Relaxed structures from a DFT study of an O vacancy in amorphous InGaZnO4 (cooled at 3 K/ps)

They can include metastable forms and reference structures, such as a clean host or a free molecule. Learned potentials proposed many of the starting structures, and made any amorphous part.

A periodic cell (Ga24In24O95Zn24, charge +2), relaxed in r2SCAN:
167
Lattice="12.9457 0 0 0 12.9457 0 0 0 12.9457" pbc="T T T"
O 9.992 4.508 0.003
Zn 3.49 4.829 0.027
O 5.399 1.139 0.093
O 2.347 6.285 0.101
Zn 3.386 7.936 0.088
In 11.155 8.307 0.088
Zn 1.027 2.367 0.287
O 5.244 7.877 0.338
O 12.482 6.626 0.478
O 8.113 12.92 0.522
Ga 4.594 12.425 0.675
In 2.235 10.394 0.785
O 5.163 4.367 0.896
O 9.498 7.421 0.854
Ga 9.769 0.607 1.005
Ga 12.061 4.831 0.982
Zn 12.403 11.537 1.019
Zn 7.181 1.617 1.19
O 12.133 9.589 1.326
O 7.692 10.02 1.402
In 6.3 6.001 1.51
In 4.307 2.415 1.571
Zn 5.823 9.386 1.614
O 4.319 10.737 1.6
Ga 9.435 3.8 1.67
O 10.923 12.425 1.817
O 2.416 8.582 1.935
In 1.203 6.797 1.965
Ga 8.642 8.564 1.979
O 1.175 11.647 2.03
O 3.786 0.433 2.106
O 0.87 1.909 2.119
O 7.901 4.665 2.094
O 9.208 1.997 2.209
O 0.625 4.836 2.155
O 10.968 4.41 2.424
O 7.071 7.714 2.401
Zn 1.948 0.438 2.622
O 6.127 2.09 2.722
Ga 1.258 3.405 3.08
O 3.143 3.462 3.086
O 3.032 6.298 3.084
Ga 11.841 9.169 3.078
O 9.93 9.061 3.276
O 12.769 7.623 3.379
Ga 3.291 8.083 3.527
O 5.694 5.692 3.616
O 4.924 8.885 3.596
Zn 4.514 10.873 3.601
Zn 11.056 12.151 3.671
Ga 3.987 4.933 3.832
Ga 5.895 0.859 4.039
Zn 1.07 11.26 4.002
In 7.687 4.741 4.133
O 12.213 10.642 4.1
Zn 9.287 1.719 4.234
Zn 11.412 4.357 4.297
O 5.919 11.986 4.265
In 6.512 7.723 4.443
O 1.329 0.233 4.588
O 0.166 3.393 4.597
O 8.44 6.656 4.554
O 2.895 10.919 4.742
O 9.506 3.601 4.854
Ga 9.331 9.693 4.905
O 11.069 0.772 4.968
O 4.366 1.335 4.985
O 2.292 8.019 5.035
O 9.463 11.548 4.979
O 7.58 1.013 5.051
O 7.507 9.539 5.21
In 0.351 7.114 5.322
O 11.389 5.992 5.438
Zn 7.435 11.802 5.481
In 0.171 1.633 5.63
O 3.942 4.473 5.63
O 6.816 4.1 5.821
Ga 9.749 6.785 5.804
In 3.068 12.808 5.854
Ga 3.908 2.707 6.152
O 9.957 8.589 6.25
Ga 10.436 12.523 6.289
Zn 6.938 2.237 6.403
In 2.137 9.6 6.372
O 6.147 7.315 6.453
O 0.216 8.763 6.566
O 2.305 1.909 6.698
Ga 9.447 3.836 6.722
In 5.512 5.371 6.814
O 0.84 5.744 6.846
O 9.139 5.621 7.146
O 11.444 11.238 7.115
O 1.847 11.514 7.2
O 11.192 3.581 7.27
In 7.264 9.02 7.269
O 5.271 2.488 7.429
Zn 11.962 5.353 7.365
O 7.784 11.32 7.463
O 4.407 12.69 7.582
O 9.85 0.537 7.726
O 12.825 1.109 7.687
O 8.316 2.779 7.7
In 11.499 9.154 7.705
O 3.134 8.389 7.771
In 2.15 6.563 8.119
Zn 11.073 1.954 8.345
O 3.94 5.53 8.266
O 11.311 7.062 8.299
O 5.648 9.786 8.264
Zn 6.062 11.659 8.321
In 0.031 11.963 8.347
In 1.639 1.806 8.728
Zn 3.122 11.738 8.725
Ga 4.988 1.243 8.841
O 6.521 5.108 8.835
O 8.069 8.062 8.896
Ga 4.382 8.786 9.045
In 9.348 11.923 9.024
Ga 7.345 3.39 9.122
In 8.498 6.084 9.058
O 10.098 9.879 9.288
O 0.119 10.015 9.259
O 3.476 1.798 9.654
O 1.62 12.668 9.651
Ga 4.924 5.628 9.778
O 6.421 2.052 9.874
O 3.461 10.189 9.926
O 11.387 12.374 9.93
O 5.444 12.615 9.911
O 1.363 3.451 9.967
O 1.909 7.319 9.996
O 8.675 4.253 10.108
Ga 11.372 6.932 10.084
O 11.31 2.624 10.2
O 5.094 7.455 10.246
Zn 1.668 9.28 10.237
Ga 8.959 8.848 10.415
O 12.454 5.56 10.544
O 8.242 12.166 10.746
Ga 12.704 3.748 10.777
O 9.616 7.008 10.767
In 11.689 10.457 10.836
Zn 3.126 3.037 11.007
Zn 4.556 11.265 11.086
Zn 11.764 0.834 11.214
O 4.594 4.508 11.16
O 12.149 8.248 11.165
In 6.752 0.599 11.444
O 7.41 9.075 11.428
In 9.581 3.017 11.524
Ga 1.487 12.555 11.516
In 0.861 6.836 11.685
Ga 6.256 7.706 11.728
O 0.632 1.169 11.791
O 9.949 9.832 11.95
Zn 6.261 3.986 12.166
O 1.986 8.964 12.195
O 0.204 11.324 12.155
O 7.009 6.046 12.274
O 7.626 2.641 12.384
O 5.868 11.54 12.427
O 3.049 11.982 12.372
O 10.467 1.414 12.492
Zn 8.951 6.093 12.49
In 7.991 10.943 12.525
O 12.74 3.744 12.615
O 2.893 2.97 12.927

A periodic cell (Ga24In24O95Zn24, charge +2), relaxed in HSE06:
167
Lattice="12.9457 0 0 0 12.9457 0 0 0 12.9457" pbc="T T T"
Zn 3.499 4.829 0.019
O 5.395 1.128 0.071
O 2.338 6.278 0.105
Zn 3.379 7.923 0.103
In 11.16 8.313 0.078
Zn 1.035 2.375 0.278
O 5.242 7.887 0.332
O 12.492 6.632 0.492
O 8.128 12.893 0.536
Ga 4.587 12.427 0.666
O 9.508 7.434 0.837
In 2.268 10.39 0.807
O 5.171 4.375 0.898
Ga 9.773 0.605 1.007
Ga 12.088 4.838 0.999
Zn 12.405 11.516 1.024
Zn 7.173 1.578 1.168
O 12.102 9.58 1.334
O 7.689 9.997 1.37
In 6.324 5.984 1.525
In 4.307 2.411 1.559
Zn 5.82 9.384 1.604
O 4.322 10.748 1.611
Ga 9.437 3.8 1.672
O 10.942 12.445 1.82
O 2.426 8.572 1.946
In 1.21 6.8 1.981
Ga 8.645 8.561 1.97
O 1.183 11.627 2.027
O 3.763 0.445 2.067
O 0.888 1.924 2.113
O 7.912 4.662 2.13
O 9.216 2 2.202
O 0.631 4.847 2.183
O 10.972 4.416 2.413
O 7.088 7.697 2.408
Zn 1.934 0.432 2.612
O 6.111 2.045 2.694
Ga 1.273 3.406 3.084
O 3.157 3.473 3.073
O 3.023 6.302 3.116
Ga 11.83 9.161 3.082
O 9.919 9.061 3.277
O 12.784 7.633 3.393
Ga 3.297 8.082 3.54
O 5.699 5.696 3.615
O 4.933 8.876 3.595
Zn 4.526 10.864 3.624
Zn 11.053 12.145 3.672
Ga 3.996 4.935 3.831
Ga 5.896 0.851 4.041
Zn 1.073 11.257 4.003
O 12.213 10.638 4.087
Zn 9.283 1.733 4.229
In 7.707 4.768 4.157
Zn 11.432 4.365 4.286
O 5.936 11.982 4.267
In 6.522 7.725 4.44
O 1.331 0.229 4.59
O 0.172 3.366 4.592
O 8.449 6.666 4.584
O 2.901 10.925 4.763
O 9.512 3.61 4.863
Ga 9.335 9.685 4.915
O 11.071 0.76 4.977
O 7.574 1.029 5.042
O 4.361 1.317 4.981
O 2.293 8.049 5.04
O 9.465 11.538 4.997
O 7.52 9.514 5.238
In 0.362 7.144 5.335
O 11.41 5.996 5.434
Zn 7.446 11.809 5.493
In 0.17 1.614 5.621
O 3.953 4.458 5.624
O 6.812 4.127 5.821
Ga 9.776 6.79 5.815
In 3.058 12.807 5.861
Ga 3.91 2.694 6.142
O 10.009 8.589 6.231
Ga 10.446 12.516 6.298
Zn 6.95 2.264 6.394
O 6.129 7.312 6.435
In 2.142 9.608 6.389
O 0.225 8.787 6.566
O 2.308 1.903 6.695
Ga 9.473 3.848 6.728
In 5.498 5.378 6.805
O 0.86 5.781 6.851
O 11.465 11.242 7.114
O 9.173 5.629 7.16
O 1.839 11.516 7.206
O 11.204 3.59 7.287
In 7.231 9.007 7.275
O 5.271 2.473 7.409
Zn 11.984 5.362 7.358
O 7.767 11.323 7.473
O 4.396 12.687 7.58
O 9.855 0.521 7.735
O 12.832 1.108 7.675
O 8.328 2.797 7.689
In 11.512 9.166 7.704
O 3.124 8.396 7.786
In 2.156 6.576 8.138
Zn 11.08 1.952 8.348
O 3.944 5.551 8.264
O 11.352 7.083 8.302
O 5.637 9.773 8.274
Zn 6.041 11.648 8.324
In 0.026 11.967 8.358
In 1.635 1.808 8.715
Zn 3.104 11.747 8.73
Ga 4.977 1.242 8.823
O 6.519 5.104 8.825
O 8.081 8.051 8.871
In 9.331 11.925 9.029
Ga 7.344 3.385 9.108
In 8.489 6.076 9.052
Ga 4.369 8.787 9.061
O 10.085 9.89 9.274
O 0.106 10.026 9.272
O 3.469 1.811 9.624
O 1.605 12.68 9.657
O 6.428 2.033 9.836
Ga 4.932 5.632 9.771
O 3.45 10.191 9.927
O 11.373 12.375 9.927
O 5.421 12.619 9.906
O 1.337 3.424 9.968
O 1.895 7.319 10.01
O 8.658 4.251 10.106
Ga 11.383 6.934 10.081
O 11.294 2.633 10.211
O 5.097 7.454 10.25
Zn 1.656 9.283 10.261
Ga 8.96 8.843 10.398
O 12.457 5.563 10.559
O 9.619 7.002 10.739
O 8.218 12.169 10.74
Ga 12.69 3.748 10.786
In 11.668 10.464 10.825
Zn 3.124 3.038 10.99
O 4.594 4.513 11.147
Zn 4.535 11.281 11.09
Zn 11.751 0.836 11.221
O 12.15 8.241 11.172
In 6.73 0.599 11.419
O 7.412 9.068 11.406
In 9.559 3.013 11.525
Ga 1.462 12.542 11.522
In 0.856 6.834 11.697
Ga 6.257 7.709 11.736
O 0.615 1.152 11.815
O 9.948 9.824 11.928
O 0.165 11.327 12.14
Zn 6.26 3.992 12.171
O 1.994 8.981 12.218
O 7.01 6.056 12.293
O 7.605 2.617 12.353
O 5.858 11.536 12.426
O 3.03 11.974 12.374
O 10.435 1.409 12.479
Zn 8.959 6.101 12.478
In 7.974 10.943 12.511
O 12.734 3.751 12.623
O 2.905 2.975 12.914
O 9.951 4.492 12.944

A periodic cell (Ga24In24O95Zn24, charge +2), relaxed in r2SCAN:
167
Lattice="12.9457 0 0 0 12.9457 0 0 0 12.9457" pbc="T T T"
O 2.911 3.004 0.009
O 10 4.551 0.002
O 2.344 6.301 0.06
Zn 3.351 7.962 0.091
In 11.124 8.364 0.093
Zn 1.035 2.446 0.153
O 5.209 7.933 0.348
O 8.067 0.071 0.494
O 12.456 6.66 0.466
Ga 4.506 12.512 0.604
In 2.222 10.42 0.797
O 5.134 4.431 0.906
Ga 12.059 4.836 0.876
O 9.489 7.467 0.89
Ga 9.76 0.641 0.986
Zn 12.376 11.571 1.027
Zn 7.277 1.761 1.222
O 12.15 9.622 1.321
O 7.639 10.077 1.409
In 4.279 2.523 1.628
In 6.257 6.052 1.554
Zn 5.773 9.427 1.625
O 4.273 10.8 1.569
Ga 9.441 3.86 1.683
O 10.855 12.414 1.803
O 2.382 8.594 1.93
O 3.78 0.509 2.038
O 0.871 1.936 1.986
O 0.645 4.807 2.029
In 1.178 6.792 1.962
Ga 8.607 8.622 1.975
O 1.156 11.69 2.012
O 7.885 4.685 2.112
O 9.192 2.036 2.191
O 11.025 4.382 2.367
O 7.045 7.767 2.418
Zn 1.93 0.48 2.574
O 6.097 2.049 2.654
Ga 1.228 3.4 3.021
O 3.109 3.488 3.144
O 2.985 6.324 3.106
Ga 11.839 9.173 3.068
O 9.916 9.12 3.242
O 12.765 7.636 3.386
Ga 3.231 8.112 3.542
O 5.661 5.735 3.639
O 4.871 8.912 3.592
Zn 4.474 10.903 3.583
Zn 10.988 12.106 3.651
Ga 3.945 4.98 3.875
Ga 5.886 0.872 4.037
Zn 1.051 11.296 3.986
O 12.208 10.649 4.095
Zn 9.275 1.727 4.229
Zn 11.422 4.377 4.246
In 7.702 4.801 4.165
O 5.894 11.999 4.245
O 1.314 0.281 4.542
In 6.476 7.755 4.453
O 0.164 3.373 4.558
O 8.434 6.71 4.575
O 2.863 10.947 4.726
O 9.505 3.608 4.814
O 11.031 0.745 4.936
Ga 9.295 9.671 4.89
O 7.561 1.035 5.028
O 4.344 1.36 4.951
O 2.204 8.038 5.034
O 9.422 11.531 4.958
O 7.474 9.555 5.228
O 11.391 5.974 5.337
In 0.245 7.1 5.376
Zn 7.398 11.785 5.466
In 0.085 1.607 5.605
O 3.909 4.505 5.663
O 6.735 4.085 5.762
Ga 9.805 6.761 5.799
In 3.029 12.843 5.841
Ga 3.897 2.726 6.139
O 9.975 8.584 6.199
Ga 10.405 12.487 6.261
Zn 6.977 2.269 6.41
In 2.084 9.596 6.369
O 6.1 7.346 6.454
O 2.318 1.907 6.731
Ga 9.559 3.823 6.688
O 0.208 8.677 6.72
In 5.518 5.385 6.827
O 0.948 5.72 6.809
O 11.286 3.33 7.098
O 9.127 5.566 7.07
O 11.431 11.22 7.083
O 1.826 11.504 7.173
In 7.213 9.025 7.291
O 5.274 2.494 7.4
O 7.727 11.34 7.448
Zn 12.742 4.447 7.495
O 12.825 1.044 7.647
O 4.369 12.72 7.57
O 9.773 0.512 7.665
O 8.368 2.834 7.688
In 11.415 9.17 7.725
O 3.157 8.429 7.763
In 2.184 6.614 8.119
Zn 11.061 1.816 8.35
O 3.954 5.556 8.296
O 5.634 9.817 8.326
Zn 6.011 11.698 8.297
In 0.02 11.963 8.316
O 10.917 7.22 8.397
Zn 3.113 11.704 8.683
Ga 4.96 1.298 8.813
In 1.642 1.825 8.778
O 6.568 5.165 8.794
O 7.991 8.078 8.937
In 8.701 6.166 8.992
In 9.267 11.958 9.008
Ga 7.386 3.473 9.103
O 0.705 3.638 9.124
Ga 4.37 8.792 9.083
O 10.011 9.964 9.318
O 0.071 10.079 9.296
O 1.654 12.689 9.601
O 3.485 1.961 9.696
O 6.441 2.116 9.842
Ga 4.983 5.604 9.779
O 3.445 10.211 9.947
O 11.343 12.46 9.878
O 5.418 12.69 9.891
O 1.849 7.38 9.978
O 8.678 4.35 10.133
Ga 11.338 7.07 10.109
O 11.168 2.643 10.152
Zn 1.621 9.336 10.248
O 5.063 7.448 10.281
Ga 8.891 8.898 10.431
O 12.384 5.671 10.542
Ga 12.563 3.835 10.597
In 11.611 10.552 10.835
O 8.219 12.218 10.759
O 9.586 7.111 10.86
Zn 4.541 11.335 11.062
Zn 11.755 0.892 11.185
O 4.722 4.469 11.169
O 12.145 8.355 11.196
In 6.764 0.667 11.427
O 7.344 9.153 11.444
O 0.693 1.355 11.517
Zn 3.95 2.387 11.451
In 9.56 3.059 11.527
Ga 1.446 12.638 11.458
In 0.832 6.887 11.686
Ga 6.229 7.746 11.745
O 9.907 9.912 11.988
O 0.093 11.524 12.126
Zn 6.359 4.127 12.224
O 1.953 9.024 12.199
O 7.011 6.117 12.347
O 2.984 12.045 12.339
O 7.626 2.689 12.413
O 12.768 3.818 12.433
O 5.831 11.685 12.432
O 10.504 1.471 12.511
Zn 8.956 6.152 12.507
In 7.955 11.001 12.541
O 5.137 1.323 12.715
Zn 3.498 4.849 12.785

A periodic cell (Ga24In24O95Zn24, charge +2), relaxed in HSE06:
167
Lattice="12.9457 0 0 0 12.9457 0 0 0 12.9457" pbc="T T T"
O 2.922 3.011 0.004
O 9.964 4.538 -0.001
O 2.333 6.297 0.056
Zn 3.342 7.95 0.101
In 11.136 8.372 0.08
Zn 1.043 2.457 0.152
O 5.207 7.944 0.34
O 8.082 0.042 0.497
O 12.466 6.663 0.475
Ga 4.496 12.519 0.594
In 2.251 10.419 0.814
O 5.145 4.437 0.911
Ga 12.079 4.843 0.895
O 9.501 7.485 0.86
Ga 9.763 0.635 0.986
Zn 12.378 11.552 1.027
Zn 7.277 1.725 1.209
O 12.125 9.614 1.329
O 7.635 10.049 1.372
In 4.274 2.523 1.621
In 6.287 6.032 1.571
Zn 5.768 9.424 1.615
O 4.275 10.812 1.575
Ga 9.441 3.857 1.684
O 10.872 12.432 1.807
O 2.391 8.588 1.939
O 3.755 0.523 2.003
O 0.882 1.954 1.988
In 1.184 6.798 1.974
Ga 8.613 8.617 1.961
O 1.163 11.675 2.007
O 0.645 4.823 2.06
O 9.19 2.037 2.182
O 7.9 4.685 2.153
O 11.024 4.383 2.359
O 7.07 7.744 2.427
Zn 1.913 0.478 2.565
O 6.077 2.004 2.625
Ga 1.238 3.404 3.029
O 3.119 3.496 3.135
O 2.986 6.324 3.121
Ga 11.832 9.164 3.073
O 9.907 9.116 3.239
O 12.786 7.648 3.399
Ga 3.24 8.107 3.549
O 5.668 5.738 3.642
O 4.883 8.904 3.584
Zn 4.482 10.896 3.6
Zn 10.979 12.096 3.65
Ga 3.954 4.981 3.873
Ga 5.886 0.864 4.037
Zn 1.05 11.297 3.985
O 12.206 10.647 4.079
Zn 9.271 1.744 4.225
Zn 11.435 4.392 4.243
In 7.727 4.827 4.195
O 5.91 11.995 4.242
In 6.487 7.754 4.45
O 1.31 0.278 4.546
O 0.164 3.351 4.557
O 8.443 6.716 4.63
O 2.867 10.955 4.741
O 9.509 3.619 4.834
O 11.023 0.737 4.941
Ga 9.299 9.66 4.892
O 7.553 1.055 5.017
O 4.343 1.342 4.952
O 2.221 8.049 5.041
O 9.424 11.521 4.97
O 7.485 9.536 5.245
O 11.409 5.991 5.33
In 0.256 7.122 5.39
Zn 7.407 11.784 5.469
In 0.069 1.589 5.589
O 3.924 4.488 5.656
O 6.747 4.119 5.778
Ga 9.836 6.772 5.836
In 3.015 12.845 5.849
Ga 3.905 2.712 6.135
O 10.02 8.595 6.181
Ga 10.407 12.483 6.267
Zn 6.985 2.293 6.401
O 6.083 7.346 6.437
In 2.1 9.6 6.374
O 2.331 1.901 6.733
Ga 9.574 3.834 6.705
O 0.22 8.721 6.685
In 5.501 5.397 6.818
O 0.943 5.753 6.836
O 11.291 3.34 7.117
O 9.183 5.577 7.118
O 11.452 11.234 7.08
O 1.821 11.501 7.176
In 7.189 9.017 7.287
O 5.278 2.476 7.391
Zn 12.75 4.459 7.52
O 7.712 11.343 7.453
O 12.832 1.044 7.628
O 4.355 12.717 7.57
O 9.776 0.498 7.674
O 8.372 2.844 7.686
In 11.441 9.195 7.71
O 3.143 8.432 7.781
In 2.188 6.623 8.139
O 3.956 5.573 8.294
O 5.626 9.802 8.324
Zn 5.99 11.685 8.293
In 0.019 11.972 8.321
Zn 11.068 1.814 8.352
O 11.003 7.267 8.371
Zn 3.092 11.71 8.687
Ga 4.943 1.29 8.802
In 1.644 1.829 8.761
O 6.556 5.154 8.788
O 8.017 8.073 8.897
In 8.635 6.141 9.009
In 9.251 11.96 9.009
Ga 7.37 3.453 9.095
O 0.694 3.617 9.143
Ga 4.362 8.794 9.093
O 10.002 9.98 9.303
O 0.069 10.095 9.306
O 1.638 12.708 9.604
O 3.476 1.963 9.683
O 6.429 2.097 9.826
Ga 4.98 5.608 9.777
O 3.439 10.211 9.944
O 11.333 12.462 9.872
O 5.4 12.685 9.884
O 1.841 7.373 9.995
O 8.639 4.332 10.143
Ga 11.346 7.069 10.084
O 11.151 2.651 10.164
O 5.073 7.448 10.279
Zn 1.614 9.332 10.269
Ga 8.9 8.892 10.404
O 12.377 5.667 10.545
Ga 12.548 3.832 10.61
O 8.194 12.218 10.748
O 9.583 7.093 10.809
In 11.597 10.558 10.818
Zn 4.521 11.346 11.065
Zn 11.743 0.89 11.193
O 4.729 4.477 11.165
O 12.142 8.342 11.194
In 6.742 0.657 11.41
Zn 3.951 2.396 11.439
O 7.355 9.14 11.418
O 0.676 1.341 11.548
In 9.54 3.052 11.534
Ga 1.425 12.63 11.462
In 0.82 6.873 11.69
Ga 6.232 7.748 11.753
O 9.91 9.902 11.961
O 0.058 11.531 12.112
Zn 6.363 4.131 12.23
O 1.962 9.043 12.22
O 2.969 12.04 12.336
O 7.61 2.667 12.4
O 12.763 3.828 12.445
O 7.015 6.125 12.363
O 5.824 11.686 12.43
O 10.477 1.467 12.503
Zn 8.967 6.161 12.49
In 7.944 10.995 12.521
O 5.13 1.313 12.693
Zn 3.509 4.853 12.787

A periodic cell (Ga24In24O95Zn24, charge +2), relaxed in r2SCAN:
167
Lattice="12.9457 0 0 0 12.9457 0 0 0 12.9457" pbc="T T T"
O 2.938 2.928 0.04
O 10.015 4.51 0.027
O 2.368 6.241 0.07
Zn 3.378 7.906 0.073
In 11.17 8.321 0.098
Zn 1.052 2.379 0.209
O 5.24 7.88 0.345
O 8.089 0.013 0.509
O 12.485 6.626 0.504
Ga 4.539 12.453 0.62
In 2.225 10.373 0.778
O 5.158 4.385 0.915
Ga 12.077 4.802 0.934
O 9.518 7.434 0.87
Ga 9.778 0.596 1.005
Zn 12.411 11.545 1.041
Zn 7.297 1.716 1.228
O 12.163 9.594 1.331
O 7.682 10.018 1.41
In 6.278 6.01 1.548
Zn 5.808 9.391 1.616
O 4.297 10.747 1.573
In 4.306 2.467 1.651
Ga 9.463 3.824 1.706
O 10.893 12.387 1.822
O 2.419 8.555 1.918
O 0.905 1.887 2.047
In 1.221 6.757 1.961
Ga 8.649 8.569 1.991
O 1.194 11.644 2.032
O 3.826 0.45 2.073
O 7.898 4.642 2.116
O 0.657 4.788 2.091
O 9.223 2 2.213
O 11.017 4.397 2.425
O 7.089 7.706 2.42
Zn 1.973 0.43 2.608
O 6.132 2.021 2.673
Ga 1.25 3.368 3.052
O 3.033 6.291 3.094
Ga 11.866 9.161 3.081
O 3.135 3.448 3.16
O 9.948 9.065 3.277
O 12.789 7.609 3.375
Ga 3.296 8.084 3.513
O 5.69 5.693 3.65
O 4.932 8.886 3.569
Zn 4.508 10.88 3.577
Zn 11.056 12.14 3.681
Ga 3.972 4.941 3.874
Ga 5.917 0.832 4.045
Zn 1.087 11.263 4.018
O 12.231 10.644 4.093
In 7.704 4.758 4.161
Zn 9.319 1.713 4.258
Zn 11.43 4.353 4.31
O 5.933 11.963 4.261
In 6.513 7.728 4.453
O 1.359 0.248 4.582
O 0.173 3.36 4.574
O 8.455 6.664 4.587
O 2.911 10.915 4.741
O 9.512 3.603 4.86
Ga 9.347 9.678 4.915
O 11.075 0.765 4.965
O 7.591 1.011 5.044
O 4.387 1.328 4.978
O 2.317 8.017 5.029
O 9.47 11.534 4.991
O 7.519 9.531 5.214
In 0.365 7.12 5.323
O 11.405 5.979 5.45
Zn 7.444 11.77 5.484
In 0.217 1.639 5.673
O 3.946 4.463 5.665
O 6.814 4.084 5.826
Ga 9.775 6.774 5.837
In 3.08 12.797 5.866
Ga 3.922 2.689 6.165
O 9.966 8.584 6.267
Ga 10.452 12.52 6.291
Zn 6.961 2.226 6.414
In 2.17 9.561 6.392
O 6.143 7.308 6.457
O 0.217 8.793 6.524
Ga 9.462 3.832 6.735
O 2.348 1.87 6.754
In 5.52 5.363 6.829
O 0.87 5.736 6.804
O 11.451 11.237 7.128
O 11.206 3.556 7.249
O 9.153 5.613 7.176
O 1.876 11.477 7.197
In 7.27 9.005 7.273
O 5.289 2.456 7.436
Zn 12.03 5.295 7.378
O 7.786 11.292 7.472
O 4.425 12.664 7.585
O 9.845 0.532 7.719
O 12.846 1.085 7.691
O 8.33 2.78 7.718
In 11.526 9.155 7.702
O 3.105 8.313 7.811
In 2.143 6.442 8.174
O 5.627 9.747 8.248
Zn 11.106 1.934 8.337
O 3.959 5.477 8.298
O 11.369 7.059 8.286
Zn 6.066 11.618 8.332
In 0.063 11.967 8.336
Zn 3.142 11.687 8.723
Ga 4.986 1.204 8.824
In 1.67 1.873 8.823
O 6.533 5.081 8.826
O 8.06 8.053 8.906
Ga 4.385 8.722 9.048
In 9.367 11.913 9.016
Ga 7.348 3.368 9.141
In 8.487 6.072 9.082
O 10.104 9.867 9.295
O 0.134 10.021 9.261
O 1.008 3.671 9.452
O 1.67 12.669 9.624
O 3.53 1.836 9.731
Ga 4.94 5.537 9.807
O 6.435 2.011 9.878
O 3.483 10.143 9.939
O 11.399 12.374 9.922
O 5.455 12.584 9.912
O 1.853 7.27 10.008
Ga 11.36 6.985 10.073
O 11.234 2.608 10.197
O 8.625 4.258 10.176
Zn 1.668 9.237 10.225
O 5.094 7.389 10.265
Ga 8.943 8.858 10.42
Ga 12.651 3.777 10.676
O 12.309 5.591 10.676
O 9.603 7.031 10.768
In 11.69 10.465 10.836
O 8.264 12.138 10.751
Zn 4.573 11.244 11.086
Zn 11.772 0.85 11.193
O 4.735 4.399 11.193
O 12.148 8.282 11.175
O 7.383 9.09 11.425
In 6.796 0.576 11.451
Zn 3.961 2.305 11.475
In 9.601 3.015 11.549
Ga 1.476 12.565 11.479
O 0.684 1.241 11.638
In 0.83 6.796 11.705
Ga 6.254 7.696 11.738
O 9.94 9.842 11.963
Zn 6.386 4.067 12.236
O 1.98 8.955 12.188
O 0.181 11.382 12.157
O 7.049 6.069 12.325
O 3.03 11.981 12.346
O 7.653 2.632 12.429
O 5.871 11.607 12.449
O 10.505 1.406 12.515
O 12.767 3.743 12.533
Zn 8.995 6.11 12.499
In 8.001 10.936 12.539
O 5.172 1.249 12.745
Zn 3.506 4.775 12.801
